Relaxed structures from a DFT study of a neutral Al atom on Ga's site in H-covered GaN(0001)

They can include metastable forms and reference structures, such as a clean host or a free molecule. Learned potentials proposed many of the starting structures, and made any amorphous part.

A slab (AlB3F9Ga59H18N60), relaxed in r2SCAN+rVV10 with the first 45 atoms held:
150
Lattice="11.0051 0 0 -5.5026 9.5307 0 0 0 27.5" pbc="T T F"
F 0.544 0.077 6
F 2.546 1.078 6
F 7.915 2.021 6
F 6.047 3.254 6
F 8.049 4.255 6
F 2.412 5.198 6
F 0.545 6.431 6
F 2.546 7.432 6
F -3.091 8.375 6
B 1.834 0 6.457
B 7.337 3.177 6.457
B 1.834 6.354 6.457
H 7.337 0 6.987
H -0.917 1.588 6.987
H 4.586 1.588 6.987
H 1.834 3.177 6.987
H -0.917 4.765 6.987
H 4.585 4.765 6.987
H -3.668 6.354 6.987
H -0.917 7.942 6.987
H 4.585 7.942 6.987
N 1.834 0 7.997
N 7.337 0 7.997
N -0.917 1.588 7.997
N 4.586 1.588 7.997
N 1.834 3.177 7.997
N 7.337 3.177 7.997
N -0.917 4.765 7.997
N 4.585 4.765 7.997
N -3.668 6.354 7.997
N 1.834 6.354 7.997
N -0.917 7.942 7.997
N 4.585 7.942 7.997
Ga 3.668 0 8.635
Ga 9.171 0 8.635
Ga 0.917 1.588 8.635
Ga 6.42 1.588 8.635
Ga -1.834 3.177 8.635
Ga 3.668 3.177 8.635
Ga 0.917 4.765 8.635
Ga 6.42 4.765 8.635
Ga -1.834 6.354 8.635
Ga 3.668 6.354 8.635
Ga -4.585 7.942 8.635
Ga 0.917 7.942 8.635
N 3.675 0 10.577
N 9.172 0 10.57
N 0.913 1.593 10.578
N 6.416 1.583 10.578
N -1.828 3.177 10.577
N 3.669 3.177 10.57
N 0.913 4.761 10.578
N 6.416 4.77 10.578
N -1.833 6.354 10.57
N 3.675 6.354 10.577
N 0.913 7.947 10.578
N 6.416 7.937 10.578
Ga 1.835 0 11.215
Ga 7.335 0 11.227
Ga -0.917 1.591 11.231
Ga 4.586 1.586 11.23
Ga 1.832 3.177 11.226
Ga 7.338 3.177 11.214
Ga -0.917 4.763 11.231
Ga 4.585 4.768 11.231
Ga 1.836 6.354 11.215
Ga 7.335 6.354 11.227
Ga -0.917 7.945 11.231
Ga 4.586 7.94 11.231
N 1.837 0 13.164
N 7.338 0 13.164
N 4.584 1.587 13.171
N 10.086 1.589 13.173
N 1.835 3.177 13.163
N 7.34 3.177 13.163
N -0.919 4.764 13.172
N 4.584 4.767 13.171
N -3.667 6.354 13.165
N 1.837 6.354 13.164
N -0.919 7.944 13.172
N 4.584 7.941 13.173
Ga 3.667 0 13.826
Ga 9.168 0 13.816
Ga 0.92 1.59 13.81
Ga 6.422 1.587 13.81
Ga 3.665 3.177 13.811
Ga 9.169 3.177 13.826
Ga 0.92 4.764 13.81
Ga 6.423 4.766 13.81
Ga -1.837 6.354 13.816
Ga 3.667 6.354 13.826
Ga -4.583 7.941 13.811
Ga 0.919 7.943 13.811
N 0.92 1.593 15.748
N 6.423 1.584 15.748
N 3.663 3.177 15.746
N 0.92 4.761 15.748
N 6.423 4.769 15.748
N -4.583 7.938 15.749
N 0.92 7.946 15.749
N 3.668 0 15.784
N -1.834 3.177 15.783
N -1.839 6.355 15.753
N 3.668 6.353 15.784
N 3.664 9.53 15.753
Ga 1.805 0 16.399
Ga 7.336 0 16.442
Ga -0.902 1.564 16.397
Ga 4.601 1.613 16.392
Ga 1.831 3.177 16.44
Ga 7.308 3.177 16.397
Ga 4.601 4.741 16.392
Ga -0.902 4.79 16.397
Ga -3.669 6.354 16.442
Ga 1.805 6.354 16.399
Ga -0.902 7.919 16.4
Ga 4.6 7.966 16.4
N 1.81 0.001 18.356
N 7.333 0.003 18.351
N -0.9 1.569 18.354
N 4.58 1.637 18.355
N 1.871 3.177 18.353
N 7.313 3.177 18.355
N 4.58 4.716 18.355
N -0.9 4.785 18.354
N 1.81 6.353 18.356
N 7.333 6.35 18.351
N -0.906 7.929 18.358
N 4.596 7.955 18.358
Ga 3.669 0.011 18.635
Ga -1.833 3.177 18.634
Ga 3.669 6.342 18.635
Al 3.648 3.177 19.031
Ga 9.146 0 19.11
Ga 0.938 1.616 19.113
Ga 6.427 1.57 19.112
Ga 0.938 4.737 19.113
Ga 6.427 4.784 19.112
Ga -1.859 6.354 19.11
Ga -4.572 7.92 19.113
Ga 0.931 7.965 19.113
H 3.658 3.177 20.62
H 9.174 0.001 20.657
H 0.904 1.59 20.658
H 6.416 1.585 20.657
H 0.904 4.764 20.658
H 6.416 4.769 20.657
H -1.831 6.353 20.657
H -4.585 7.946 20.66
H 0.918 7.938 20.66

A slab (AlB3F9Ga59H18N60), relaxed in r2SCAN+rVV10 with the first 45 atoms held:
150
Lattice="11.0051 0 0 -5.5026 9.5307 0 0 0 27.5" pbc="T T F"
F 0.544 0.077 6
F 2.546 1.078 6
F 7.915 2.021 6
F 6.047 3.254 6
F 8.049 4.255 6
F 2.412 5.198 6
F 0.545 6.431 6
F 2.546 7.432 6
F -3.091 8.375 6
B 1.834 0 6.457
B 7.337 3.177 6.457
B 1.834 6.354 6.457
H 7.337 0 6.987
H -0.917 1.588 6.987
H 4.586 1.588 6.987
H 1.834 3.177 6.987
H -0.917 4.765 6.987
H 4.585 4.765 6.987
H -3.668 6.354 6.987
H -0.917 7.942 6.987
H 4.585 7.942 6.987
N 1.834 0 7.997
N 7.337 0 7.997
N -0.917 1.588 7.997
N 4.586 1.588 7.997
N 1.834 3.177 7.997
N 7.337 3.177 7.997
N -0.917 4.765 7.997
N 4.585 4.765 7.997
N -3.668 6.354 7.997
N 1.834 6.354 7.997
N -0.917 7.942 7.997
N 4.585 7.942 7.997
Ga 3.668 0 8.635
Ga 9.171 0 8.635
Ga 0.917 1.588 8.635
Ga 6.42 1.588 8.635
Ga -1.834 3.177 8.635
Ga 3.668 3.177 8.635
Ga 0.917 4.765 8.635
Ga 6.42 4.765 8.635
Ga -1.834 6.354 8.635
Ga 3.668 6.354 8.635
Ga -4.585 7.942 8.635
Ga 0.917 7.942 8.635
N 3.675 0 10.577
N 9.172 0 10.57
N 0.913 1.593 10.578
N 6.416 1.583 10.578
N -1.828 3.177 10.577
N 3.669 3.177 10.57
N 0.914 4.76 10.578
N 6.416 4.77 10.578
N -1.833 6.354 10.57
N 3.675 6.354 10.577
N 0.913 7.947 10.578
N 6.416 7.938 10.578
Ga 1.836 0 11.215
Ga 7.335 0 11.226
Ga -0.917 1.591 11.231
Ga 4.585 1.586 11.232
Ga 1.833 3.177 11.226
Ga 7.338 3.177 11.214
Ga -0.917 4.763 11.23
Ga 4.585 4.768 11.231
Ga 1.836 6.354 11.214
Ga 7.335 6.354 11.226
Ga -0.917 7.945 11.232
Ga 4.586 7.94 11.231
N 1.838 0 13.164
N 7.338 0 13.163
N 4.583 1.586 13.173
N 10.086 1.59 13.172
N 1.836 3.177 13.163
N 7.34 3.177 13.163
N -0.919 4.764 13.171
N 4.583 4.767 13.172
N -3.667 6.354 13.164
N 1.837 6.354 13.163
N -0.919 7.944 13.173
N 4.583 7.941 13.172
Ga 3.667 0 13.83
Ga 9.168 0 13.814
Ga 0.919 1.59 13.809
Ga 6.422 1.588 13.809
Ga 3.665 3.177 13.814
Ga 9.169 3.177 13.826
Ga 0.919 4.764 13.809
Ga 6.422 4.766 13.809
Ga -1.837 6.354 13.814
Ga 3.667 6.354 13.826
Ga -4.583 7.941 13.809
Ga 0.92 7.943 13.809
N 9.166 0 15.75
N 0.919 1.593 15.747
N 6.424 1.585 15.747
N 3.663 3.178 15.75
N 0.92 4.761 15.747
N 6.423 4.769 15.747
N -1.839 6.353 15.75
N -4.583 7.938 15.747
N 0.921 7.946 15.747
N 3.668 0 15.791
N -1.834 3.177 15.784
N 3.668 6.354 15.784
Ga 1.8 0 16.397
Ga 7.337 0 16.439
Ga -0.903 1.564 16.396
Ga 4.603 1.618 16.396
Ga 1.834 3.177 16.439
Ga 7.308 3.177 16.397
Ga 4.601 4.741 16.396
Ga -0.902 4.79 16.396
Ga -3.669 6.353 16.439
Ga 1.805 6.353 16.397
Ga -0.899 7.912 16.396
Ga 4.6 7.967 16.396
N 7.337 0 18.348
N 1.834 3.177 18.348
N -3.669 6.353 18.348
N 1.853 0 18.351
N -0.901 1.567 18.354
N 4.576 1.572 18.351
N 7.31 3.174 18.354
N 4.596 4.741 18.353
N -0.907 4.79 18.354
N 1.808 6.357 18.354
N -0.927 7.959 18.351
N 4.602 7.963 18.353
Al 3.668 0 18.559
Ga -1.834 3.177 18.631
Ga 3.668 6.354 18.631
Ga 9.145 0 19.109
Ga 0.94 1.601 19.102
Ga 6.419 1.562 19.102
Ga 3.646 3.163 19.101
Ga 0.93 4.743 19.109
Ga 6.432 4.787 19.109
Ga -1.857 6.368 19.101
Ga -4.562 7.93 19.102
Ga 0.916 7.969 19.102
H 0.924 1.569 20.649
H 6.4 1.592 20.649
H 3.682 3.162 20.648
H -1.821 6.37 20.648
H 0.897 7.938 20.649
H -4.579 7.961 20.649
H 9.173 0 20.655
H 0.917 4.767 20.656
H 6.419 4.764 20.656

A slab (AlB3F9Ga59H18N60), relaxed in r2SCAN+rVV10 with the first 45 atoms held:
150
Lattice="11.0051 0 0 -5.5026 9.5307 0 0 0 27.5" pbc="T T F"
F 0.544 0.077 6
F 2.546 1.078 6
F 7.915 2.021 6
F 6.047 3.254 6
F 8.049 4.255 6
F 2.412 5.198 6
F 0.545 6.431 6
F 2.546 7.432 6
F -3.091 8.375 6
B 1.834 0 6.457
B 7.337 3.177 6.457
B 1.834 6.354 6.457
H 7.337 0 6.987
H -0.917 1.588 6.987
H 4.586 1.588 6.987
H 1.834 3.177 6.987
H -0.917 4.765 6.987
H 4.585 4.765 6.987
H -3.668 6.354 6.987
H -0.917 7.942 6.987
H 4.585 7.942 6.987
N 1.834 0 7.997
N 7.337 0 7.997
N -0.917 1.588 7.997
N 4.586 1.588 7.997
N 1.834 3.177 7.997
N 7.337 3.177 7.997
N -0.917 4.765 7.997
N 4.585 4.765 7.997
N -3.668 6.354 7.997
N 1.834 6.354 7.997
N -0.917 7.942 7.997
N 4.585 7.942 7.997
Ga 3.668 0 8.635
Ga 9.171 0 8.635
Ga 0.917 1.588 8.635
Ga 6.42 1.588 8.635
Ga -1.834 3.177 8.635
Ga 3.668 3.177 8.635
Ga 0.917 4.765 8.635
Ga 6.42 4.765 8.635
Ga -1.834 6.354 8.635
Ga 3.668 6.354 8.635
Ga -4.585 7.942 8.635
Ga 0.917 7.942 8.635
N 3.675 0 10.576
N 9.171 0 10.57
N 0.914 1.593 10.578
N 6.416 1.584 10.577
N -1.828 3.177 10.577
N 3.669 3.177 10.569
N 0.914 4.76 10.578
N 6.415 4.77 10.578
N -1.833 6.354 10.57
N 3.675 6.354 10.577
N 0.913 7.947 10.578
N 6.416 7.938 10.578
Ga 1.837 0 11.216
Ga 7.335 0.001 11.227
Ga -0.917 1.591 11.23
Ga 4.586 1.586 11.229
Ga 1.834 3.177 11.227
Ga 7.338 3.176 11.215
Ga -0.917 4.763 11.231
Ga 4.585 4.767 11.232
Ga 1.836 6.354 11.214
Ga 7.335 6.353 11.226
Ga -0.918 7.946 11.232
Ga 4.586 7.94 11.231
N 1.839 0 13.165
N 7.337 0.002 13.165
N 4.583 1.587 13.167
N 10.086 1.59 13.171
N 1.838 3.177 13.165
N 7.338 3.175 13.165
N -0.919 4.764 13.172
N 4.583 4.765 13.174
N -3.667 6.354 13.163
N 1.837 6.353 13.162
N -0.92 7.946 13.174
N 4.584 7.941 13.172
Ga 3.668 0.003 13.831
Ga 9.167 0 13.814
Ga 0.919 1.59 13.808
Ga 6.419 1.587 13.815
Ga 3.667 3.174 13.819
Ga 9.168 3.177 13.826
Ga 0.92 4.764 13.809
Ga 6.423 4.767 13.809
Ga -1.837 6.354 13.814
Ga 3.667 6.353 13.826
Ga -4.582 7.941 13.81
Ga 0.92 7.943 13.808
N 9.161 0.001 15.749
N 0.918 1.593 15.744
N 0.923 4.757 15.746
N 6.424 4.77 15.746
N -4.579 7.942 15.747
N 0.921 7.945 15.744
N 3.69 0.037 15.795
N 6.378 1.585 15.756
N 3.686 3.14 15.759
N 9.165 3.176 15.783
N 3.67 6.348 15.783
N -1.838 6.358 15.75
Ga 1.811 0.005 16.392
Ga 7.328 0.005 16.435
Ga -0.903 1.563 16.394
Al 4.599 1.611 16.375
Ga 1.843 3.172 16.434
Ga 7.299 3.171 16.393
Ga 4.6 4.73 16.392
Ga -0.902 4.79 16.395
Ga -3.668 6.354 16.441
Ga 1.806 6.353 16.395
Ga -0.901 7.925 16.392
Ga 4.6 7.967 16.395
N 7.336 0 18.344
N 4.598 1.608 18.271
N 1.834 3.176 18.344
N -3.668 6.354 18.35
N 1.81 0 18.351
N -0.905 1.567 18.351
N 7.311 3.175 18.351
N 4.597 4.742 18.351
N -0.904 4.786 18.352
N 1.81 6.353 18.351
N -0.904 7.921 18.35
N 4.597 7.963 18.352
Ga 3.672 0.007 18.604
Ga 9.169 3.176 18.627
Ga 3.669 6.352 18.628
Ga 9.143 0.001 19.105
Ga 0.93 1.611 19.106
Ga 6.415 1.564 19.084
Ga 3.65 3.161 19.083
Ga 0.932 4.741 19.106
Ga 6.432 4.787 19.108
Ga -1.859 6.355 19.108
Ga -4.572 7.922 19.108
Ga 0.93 7.964 19.107
H 6.358 1.584 20.63
H 3.695 3.121 20.629
H 9.168 0.003 20.652
H 0.914 1.587 20.653
H 0.921 4.764 20.653
H 6.417 4.762 20.655
H -1.828 6.354 20.654
H -4.588 7.947 20.655
H 0.918 7.938 20.653

A slab (AlB3F9Ga59H18N60), relaxed in r2SCAN+rVV10 with the first 45 atoms held:
150
Lattice="11.0051 0 0 -5.5026 9.5307 0 0 0 27.5" pbc="T T F"
F 0.544 0.077 6
F 2.546 1.078 6
F 7.915 2.021 6
F 6.047 3.254 6
F 8.049 4.255 6
F 2.412 5.198 6
F 0.545 6.431 6
F 2.546 7.432 6
F -3.091 8.375 6
B 1.834 0 6.457
B 7.337 3.177 6.457
B 1.834 6.354 6.457
H 7.337 0 6.987
H -0.917 1.588 6.987
H 4.586 1.588 6.987
H 1.834 3.177 6.987
H -0.917 4.765 6.987
H 4.585 4.765 6.987
H -3.668 6.354 6.987
H -0.917 7.942 6.987
H 4.585 7.942 6.987
N 1.834 0 7.997
N 7.337 0 7.997
N -0.917 1.588 7.997
N 4.586 1.588 7.997
N 1.834 3.177 7.997
N 7.337 3.177 7.997
N -0.917 4.765 7.997
N 4.585 4.765 7.997
N -3.668 6.354 7.997
N 1.834 6.354 7.997
N -0.917 7.942 7.997
N 4.585 7.942 7.997
Ga 3.668 0 8.635
Ga 9.171 0 8.635
Ga 0.917 1.588 8.635
Ga 6.42 1.588 8.635
Ga -1.834 3.177 8.635
Ga 3.668 3.177 8.635
Ga 0.917 4.765 8.635
Ga 6.42 4.765 8.635
Ga -1.834 6.354 8.635
Ga 3.668 6.354 8.635
Ga -4.585 7.942 8.635
Ga 0.917 7.942 8.635
N 3.675 0.001 10.577
N 9.172 0 10.57
N 0.913 1.593 10.577
N 6.416 1.583 10.578
N -1.827 3.177 10.577
N 3.669 3.177 10.569
N 0.913 4.761 10.577
N 6.415 4.77 10.578
N -1.833 6.353 10.57
N 3.675 6.354 10.577
N 0.914 7.947 10.578
N 6.416 7.938 10.578
Ga 1.835 0.001 11.216
Ga 7.335 0 11.226
Ga -0.916 1.591 11.232
Ga 4.585 1.587 11.232
Ga 1.833 3.177 11.224
Ga 7.338 3.177 11.214
Ga -0.916 4.763 11.232
Ga 4.585 4.767 11.232
Ga 1.835 6.353 11.216
Ga 7.335 6.354 11.226
Ga -0.917 7.945 11.23
Ga 4.586 7.94 11.23
N 1.836 0.002 13.165
N 7.338 0 13.164
N -0.917 1.59 13.174
N 4.582 1.589 13.174
N 1.835 3.177 13.158
N 7.34 3.177 13.162
N -0.917 4.764 13.174
N 4.582 4.765 13.174
N -3.667 6.354 13.164
N 1.836 6.352 13.165
N -0.919 7.943 13.171
N 4.584 7.941 13.171
Ga 3.667 -0.001 13.825
Ga 9.168 0 13.814
Ga 0.921 1.592 13.814
Ga 6.422 1.588 13.809
Ga 3.662 3.177 13.819
Ga 9.169 3.177 13.825
Ga 0.921 4.761 13.814
Ga 6.422 4.766 13.809
Ga -1.837 6.354 13.814
Ga 3.667 6.354 13.825
Ga -4.583 7.942 13.809
Ga 0.919 7.943 13.809
N 9.17 0.004 15.749
N 6.417 1.586 15.747
N 6.417 4.768 15.747
N -1.835 6.35 15.75
N -4.581 7.943 15.747
N 0.922 7.941 15.747
N 0.941 1.629 15.757
N 3.621 3.177 15.76
N 9.169 3.177 15.781
N 0.941 4.724 15.757
N 3.669 6.355 15.781
N -1.834 9.529 15.781
Ga 1.805 0.01 16.392
Ga 7.336 0 16.44
Ga -0.894 1.568 16.391
Ga 4.592 1.618 16.391
Al 1.834 3.177 16.414
Ga 7.306 3.177 16.396
Ga 4.592 4.735 16.391
Ga -0.894 4.786 16.391
Ga 1.805 6.344 16.392
Ga -3.669 6.354 16.44
Ga -0.901 7.916 16.395
Ga 4.601 7.968 16.395
N 1.81 0.001 18.348
N 7.336 0 18.349
N -0.904 1.568 18.348
N 4.597 1.609 18.348
N 1.834 3.177 18.274
N 4.597 4.744 18.348
N -0.904 4.786 18.348
N -3.669 6.354 18.349
N 1.81 6.353 18.348
N 7.312 3.177 18.353
N -0.904 7.921 18.353
N 4.598 7.964 18.353
Ga 3.668 0 18.627
Ga -1.834 3.177 18.627
Ga 3.668 6.354 18.627
Ga 9.147 0.002 19.107
Ga 0.938 1.625 19.084
Ga 6.43 1.567 19.107
Ga 3.626 3.177 19.083
Ga 0.938 4.729 19.085
Ga 6.429 4.787 19.107
Ga -1.858 6.351 19.107
Ga -4.571 7.923 19.107
Ga 0.931 7.962 19.107
H 0.938 1.625 20.631
H 3.626 3.177 20.631
H 0.938 4.729 20.632
H 9.177 0.005 20.653
H 6.412 1.591 20.654
H 6.412 4.763 20.654
H -1.828 6.349 20.653
H 0.919 7.934 20.654
H -4.584 7.95 20.654

A slab (AlB3F9Ga59H18N60), relaxed in r2SCAN+rVV10 with the first 45 atoms held:
150
Lattice="11.0051 0 0 -5.5026 9.5307 0 0 0 27.5" pbc="T T F"
F 0.544 0.077 6
F 2.546 1.078 6
F 7.915 2.021 6
F 6.047 3.254 6
F 8.049 4.255 6
F 2.412 5.198 6
F 0.545 6.431 6
F 2.546 7.432 6
F -3.091 8.375 6
B 1.834 0 6.457
B 7.337 3.177 6.457
B 1.834 6.354 6.457
H 7.337 0 6.987
H -0.917 1.588 6.987
H 4.586 1.588 6.987
H 1.834 3.177 6.987
H -0.917 4.765 6.987
H 4.585 4.765 6.987
H -3.668 6.354 6.987
H -0.917 7.942 6.987
H 4.585 7.942 6.987
N 1.834 0 7.997
N 7.337 0 7.997
N -0.917 1.588 7.997
N 4.586 1.588 7.997
N 1.834 3.177 7.997
N 7.337 3.177 7.997
N -0.917 4.765 7.997
N 4.585 4.765 7.997
N -3.668 6.354 7.997
N 1.834 6.354 7.997
N -0.917 7.942 7.997
N 4.585 7.942 7.997
Ga 3.668 0 8.635
Ga 9.171 0 8.635
Ga 0.917 1.588 8.635
Ga 6.42 1.588 8.635
Ga -1.834 3.177 8.635
Ga 3.668 3.177 8.635
Ga 0.917 4.765 8.635
Ga 6.42 4.765 8.635
Ga -1.834 6.354 8.635
Ga 3.668 6.354 8.635
Ga -4.585 7.942 8.635
Ga 0.917 7.942 8.635
N 3.676 0.003 10.578
N 9.172 0 10.569
N 0.915 1.595 10.579
N 6.413 1.584 10.579
N -1.828 3.177 10.576
N 3.669 3.177 10.566
N 0.915 4.758 10.579
N 6.413 4.77 10.579
N -1.833 6.354 10.569
N 3.676 6.352 10.578
N 0.913 7.947 10.577
N 6.416 7.937 10.577
Ga 1.835 0 11.213
Ga 7.335 0 11.225
Ga -0.916 1.591 11.23
Ga 4.583 1.59 11.237
Ga 1.837 3.177 11.232
Ga 7.338 3.177 11.213
Ga -0.916 4.763 11.23
Ga 4.583 4.764 11.237
Ga 1.836 6.354 11.213
Ga 7.335 6.353 11.225
Ga -0.917 7.946 11.229
Ga 4.586 7.939 11.23
N 7.334 0.004 13.161
N -0.914 1.591 13.17
N 4.561 1.626 13.184
N 1.881 3.177 13.175
N 7.341 3.177 13.16
N 4.561 4.727 13.184
N -0.913 4.763 13.17
N 7.334 6.349 13.161
N 1.836 6.355 13.16
N -0.921 7.949 13.17
N 4.582 7.935 13.17
N -3.666 9.529 13.16
Ga 3.667 0.01 13.821
Ga 9.168 0 13.811
Ga 0.928 1.595 13.804
Ga 6.414 1.592 13.805
Ga -1.835 3.177 13.823
Al 3.666 3.177 13.802
Ga 0.928 4.759 13.804
Ga 6.414 4.762 13.805
Ga 3.667 6.344 13.821
Ga -1.837 6.354 13.811
Ga -4.583 7.94 13.806
Ga 0.919 7.944 13.806
N 9.166 0 15.746
N 0.92 1.592 15.741
N 6.422 1.585 15.742
N 3.663 3.177 15.69
N 0.92 4.761 15.742
N 6.422 4.769 15.742
N -1.839 6.354 15.746
N -4.583 7.937 15.743
N 0.92 7.947 15.743
N 3.668 0 15.778
N -1.834 3.177 15.779
N 3.668 6.353 15.778
Ga 1.804 -0.001 16.39
Ga 7.336 0.001 16.435
Ga -0.901 1.564 16.39
Ga 4.596 1.621 16.378
Ga 1.843 3.177 16.423
Ga 7.308 3.177 16.391
Ga 4.596 4.732 16.378
Ga -0.901 4.79 16.391
Ga 1.804 6.354 16.39
Ga 7.336 6.353 16.435
Ga -0.902 7.918 16.391
Ga 4.6 7.966 16.391
N 1.81 0 18.347
N 7.337 0 18.345
N -0.904 1.568 18.348
N 4.596 1.613 18.337
N 1.839 3.177 18.333
N 7.313 3.177 18.349
N 4.596 4.74 18.336
N -0.904 4.786 18.348
N -3.668 6.353 18.345
N 1.81 6.354 18.347
N -0.904 7.922 18.349
N 4.598 7.962 18.349
Ga 3.67 0.003 18.619
Ga -1.833 3.177 18.626
Ga 3.67 6.351 18.619
Ga 9.146 0 19.104
Ga 0.933 1.613 19.099
Ga 6.43 1.567 19.1
Ga 3.643 3.177 19.099
Ga 0.933 4.741 19.099
Ga 6.429 4.787 19.099
Ga -1.859 6.354 19.104
Ga -4.572 7.92 19.104
Ga 0.931 7.964 19.104
H 0.922 1.595 20.646
H 6.405 1.59 20.646
H 3.672 3.177 20.645
H 0.922 4.759 20.646
H 6.405 4.764 20.646
H 9.175 0.002 20.651
H -1.83 6.352 20.651
H -4.586 7.947 20.651
H 0.917 7.937 20.651

A slab (AlB3F9Ga59H18N60), relaxed in r2SCAN+rVV10 with the first 45 atoms held:
150
Lattice="11.0051 0 0 -5.5026 9.5307 0 0 0 27.5" pbc="T T F"
F 0.544 0.077 6
F 2.546 1.078 6
F 7.915 2.021 6
F 6.047 3.254 6
F 8.049 4.255 6
F 2.412 5.198 6
F 0.545 6.431 6
F 2.546 7.432 6
F -3.091 8.375 6
B 1.834 0 6.457
B 7.337 3.177 6.457
B 1.834 6.354 6.457
H 7.337 0 6.987
H -0.917 1.588 6.987
H 4.586 1.588 6.987
H 1.834 3.177 6.987
H -0.917 4.765 6.987
H 4.585 4.765 6.987
H -3.668 6.354 6.987
H -0.917 7.942 6.987
H 4.585 7.942 6.987
N 1.834 0 7.997
N 7.337 0 7.997
N -0.917 1.588 7.997
N 4.586 1.588 7.997
N 1.834 3.177 7.997
N 7.337 3.177 7.997
N -0.917 4.765 7.997
N 4.585 4.765 7.997
N -3.668 6.354 7.997
N 1.834 6.354 7.997
N -0.917 7.942 7.997
N 4.585 7.942 7.997
Ga 3.668 0 8.635
Ga 9.171 0 8.635
Ga 0.917 1.588 8.635
Ga 6.42 1.588 8.635
Ga -1.834 3.177 8.635
Ga 3.668 3.177 8.635
Ga 0.917 4.765 8.635
Ga 6.42 4.765 8.635
Ga -1.834 6.354 8.635
Ga 3.668 6.354 8.635
Ga -4.585 7.942 8.635
Ga 0.917 7.942 8.635
N 3.675 0 10.573
N 9.172 0 10.569
N 0.915 1.591 10.579
N 6.414 1.583 10.579
N -1.828 3.177 10.577
N 3.67 3.175 10.571
N 0.914 4.76 10.577
N 6.416 4.77 10.577
N -1.832 6.356 10.571
N 3.675 6.354 10.577
N 0.911 7.947 10.579
N 6.418 7.939 10.579
Ga 1.84 0 11.221
Ga 7.335 0 11.225
Ga -0.916 1.591 11.23
Ga 4.584 1.583 11.237
Ga 1.833 3.177 11.225
Ga 7.337 3.176 11.213
Ga -0.917 4.764 11.23
Ga 4.585 4.767 11.23
Ga 1.835 6.354 11.213
Ga 7.335 6.353 11.225
Ga -0.919 7.948 11.237
Ga 4.587 7.94 11.23
N 1.882 0 13.175
N 7.339 0 13.16
N 4.561 1.548 13.184
N -0.914 1.589 13.17
N 1.835 3.178 13.16
N 7.336 3.173 13.161
N -0.921 4.769 13.17
N 4.582 4.761 13.17
N -3.668 6.352 13.16
N 1.833 6.358 13.161
N 4.589 7.942 13.17
N -0.941 7.982 13.184
Al 3.667 0 13.813
Ga 9.169 0 13.811
Ga 0.928 1.585 13.805
Ga 6.414 1.583 13.805
Ga 3.666 3.167 13.809
Ga 9.169 3.177 13.823
Ga 0.919 4.765 13.807
Ga 6.422 4.766 13.807
Ga -1.837 6.363 13.809
Ga 3.667 6.354 13.823
Ga -4.575 7.946 13.805
Ga 0.911 7.948 13.805
N 3.668 0 15.719
N 9.167 0 15.746
N 0.92 1.593 15.742
N 6.423 1.584 15.742
N 3.663 3.177 15.745
N 0.92 4.762 15.743
N 6.422 4.769 15.743
N -1.84 6.354 15.745
N -4.582 7.938 15.742
N 0.92 7.947 15.742
N -1.834 3.177 15.779
N 3.668 6.354 15.779
Ga 1.815 0 16.378
Ga 7.337 0 16.434
Ga -0.901 1.563 16.391
Ga 4.596 1.605 16.378
Ga 1.834 3.178 16.434
Ga 7.307 3.176 16.391
Ga 4.6 4.739 16.391
Ga -0.903 4.792 16.391
Ga -3.669 6.353 16.434
Ga 1.804 6.355 16.391
Ga -0.907 7.926 16.378
Ga 4.602 7.967 16.391
N 1.814 0 18.337
N 7.337 0 18.343
N -0.904 1.568 18.349
N 4.596 1.606 18.337
N 1.834 3.177 18.343
N 7.312 3.176 18.349
N 4.597 4.744 18.349
N -0.905 4.787 18.349
N -3.669 6.353 18.343
N 1.81 6.354 18.349
N -0.907 7.924 18.337
N 4.598 7.963 18.349
Ga 3.668 0 18.627
Ga -1.834 3.177 18.626
Ga 3.668 6.354 18.626
Ga 9.145 0 19.104
Ga 0.932 1.609 19.099
Ga 6.43 1.565 19.099
Ga 3.643 3.174 19.098
Ga 0.93 4.743 19.105
Ga 6.432 4.787 19.105
Ga -1.859 6.357 19.099
Ga -4.57 7.922 19.099
Ga 0.927 7.965 19.099
H 0.923 1.576 20.646
H 6.406 1.59 20.646
H 3.676 3.165 20.645
H -1.826 6.366 20.645
H 0.903 7.941 20.646
H -4.579 7.955 20.646
H 9.172 0 20.651
H 0.917 4.766 20.652
H 6.419 4.764 20.652
